Relaxed structures from a DFT study of Si2H6 adsorbed on a free monolayer of MoS2

They can include metastable forms and reference structures, such as a clean host or a free molecule. Learned potentials proposed many of the starting structures, and made any amorphous part.

A slab (6 H, 16 Mo, 32 S and 2 Si atoms), relaxed in r2SCAN+rVV10 with the first atom held:
56
Lattice="12.6927 0 0 -6.3464 10.9922 0 0 0 24" pbc="T T F"
S 1.587 0.916 5
S 4.762 0.915 5
S 7.934 0.916 5.001
S 11.107 0.916 5.002
S 0 3.664 5.001
S 3.174 3.664 4.999
S 6.347 3.663 4.999
S 9.521 3.664 5
S -1.586 6.412 5.002
S 1.586 6.413 5
S 4.76 6.412 4.998
S 7.935 6.413 4.998
S -3.173 9.161 5.002
S 0.001 9.161 5.002
S 3.174 9.161 5
S 6.347 9.161 5
Mo 0.002 1.833 6.556
Mo 3.175 1.833 6.554
Mo 6.348 1.832 6.556
Mo 9.52 1.833 6.556
Mo -1.586 4.58 6.557
Mo 1.587 4.58 6.555
Mo 4.76 4.58 6.554
Mo 7.933 4.581 6.553
Mo -3.173 7.328 6.556
Mo 0.001 7.328 6.557
Mo 3.174 7.328 6.555
Mo 6.347 7.328 6.553
Mo -4.76 10.077 6.556
Mo -1.586 10.077 6.557
Mo 1.587 10.077 6.556
Mo 4.76 10.075 6.556
S 1.59 0.918 8.11
S 4.761 0.917 8.111
S 7.934 0.917 8.113
S 11.108 0.916 8.109
S 0.002 3.665 8.112
S 3.174 3.664 8.11
S 6.347 3.665 8.11
S 9.517 3.667 8.109
S -1.586 6.412 8.113
S 1.588 6.412 8.111
S 4.761 6.412 8.11
S 7.932 6.412 8.11
S -3.173 9.161 8.113
S 0.001 9.161 8.112
S 3.173 9.159 8.111
S 6.347 9.157 8.11
H 10.885 2.867 10.737
H 4.463 10.146 10.86
H -5.956 10.956 10.874
Si 5.458 10.936 11.631
Si 11.045 2.121 12.011
H 9.733 2.092 12.708
H -0.674 2.851 12.863
H 5.691 10.257 12.932

A slab (6 H, 16 Mo, 32 S and 2 Si atoms), relaxed in r2SCAN+rVV10 with the first atom held:
56
Lattice="12.6927 0 0 -6.3464 10.9922 0 0 0 24" pbc="T T F"
S 1.587 0.916 5
S 4.759 0.917 4.997
S 7.934 0.917 4.997
S 11.107 0.919 4.999
S 0 3.665 5.001
S 3.174 3.666 5.001
S 6.346 3.666 4.999
S 9.52 3.666 5
S -1.587 6.412 5
S 1.586 6.412 5
S 4.76 6.413 5
S 7.933 6.413 5.001
S -3.174 9.16 4.999
S 0.001 9.16 4.997
S 3.173 9.16 4.997
S 6.347 9.161 4.999
Mo 0 1.833 6.555
Mo 3.174 1.833 6.555
Mo 6.347 1.832 6.551
Mo 9.52 1.833 6.554
Mo -1.587 4.581 6.556
Mo 1.587 4.581 6.556
Mo 4.76 4.581 6.556
Mo 7.933 4.58 6.556
Mo -3.172 7.33 6.556
Mo 0 7.329 6.555
Mo 3.173 7.329 6.554
Mo 6.346 7.33 6.556
Mo -4.759 10.076 6.556
Mo -1.586 10.077 6.551
Mo 1.587 10.077 6.553
Mo 4.759 10.078 6.552
S 1.587 0.916 8.111
S 4.761 0.916 8.108
S 7.932 0.916 8.108
S 11.105 0.916 8.109
S 0 3.664 8.111
S 3.174 3.664 8.112
S 6.347 3.66 8.108
S 9.519 3.665 8.112
S -1.586 6.413 8.112
S 1.587 6.414 8.111
S 4.758 6.415 8.111
S 7.933 6.414 8.11
S -3.169 9.163 8.109
S 0 9.162 8.108
S 3.173 9.162 8.108
S 6.342 9.163 8.108
H 6.302 5.173 10.721
H -4.844 8.62 10.731
H -3.242 6.863 11.135
Si 8.236 7.534 11.666
Si 6.481 6.011 11.933
H 5.212 6.737 12.196
H -4.127 8.144 12.98
H 6.761 5.115 13.085

A slab (6 H, 16 Mo, 32 S and 2 Si atoms), relaxed in r2SCAN+rVV10 with the first atom held:
56
Lattice="12.6927 0 0 -6.3464 10.9922 0 0 0 24" pbc="T T F"
S 1.587 0.916 5
S 4.758 0.916 4.998
S 7.932 0.915 4.995
S 11.107 0.916 4.996
S 0.001 3.665 4.999
S 3.172 3.665 4.999
S 6.345 3.666 4.996
S 9.52 3.667 4.996
S -1.585 6.413 4.998
S 1.587 6.413 5.001
S 4.758 6.413 4.999
S 7.932 6.414 4.996
S -3.173 9.162 4.999
S -0.001 9.161 5
S 3.173 9.161 5
S 6.346 9.162 4.999
Mo 6.347 1.833 6.55
Mo 9.518 1.833 6.549
Mo -0.001 1.833 6.553
Mo 3.174 1.833 6.555
Mo -1.587 4.581 6.553
Mo 1.586 4.58 6.555
Mo 4.759 4.581 6.553
Mo 7.933 4.581 6.551
Mo -3.173 7.328 6.552
Mo 0 7.329 6.555
Mo 3.173 7.329 6.556
Mo 6.346 7.329 6.553
Mo -4.76 10.076 6.555
Mo -1.587 10.078 6.555
Mo 1.586 10.077 6.554
Mo 4.76 10.078 6.555
S 1.585 0.917 8.108
S 4.764 0.92 8.107
S 7.933 0.919 8.107
S 11.101 0.92 8.105
S -0.001 3.664 8.111
S 3.174 3.665 8.111
S 6.347 3.664 8.107
S 9.518 3.664 8.107
S -1.588 6.412 8.109
S 1.586 6.413 8.111
S 4.76 6.412 8.11
S 7.933 6.412 8.108
S -3.174 9.157 8.109
S 0 9.162 8.111
S 3.173 9.162 8.111
S 6.346 9.159 8.11
H 12.315 0.113 10.717
H -2.921 10.854 10.708
H 2.571 2.065 11.188
Si 2.621 0.66 11.668
Si -5.877 10.761 11.887
H 6.883 9.281 12.003
H 3.308 0.632 12.986
H -0.178 0.312 13.109

The free adsorbate (6 H and 2 Si atoms), relaxed in r2SCAN+rVV10:
8
pbc="F F F"
Si -0.589 -1.015 -0.002
H 0.175 -2.062 -0.727
H -0.82 -1.485 1.388
H -1.908 -0.855 -0.665
Si 0.589 1.016 0
H 1.873 0.876 -0.732
H 0.888 1.442 1.391
H -0.209 2.084 -0.654
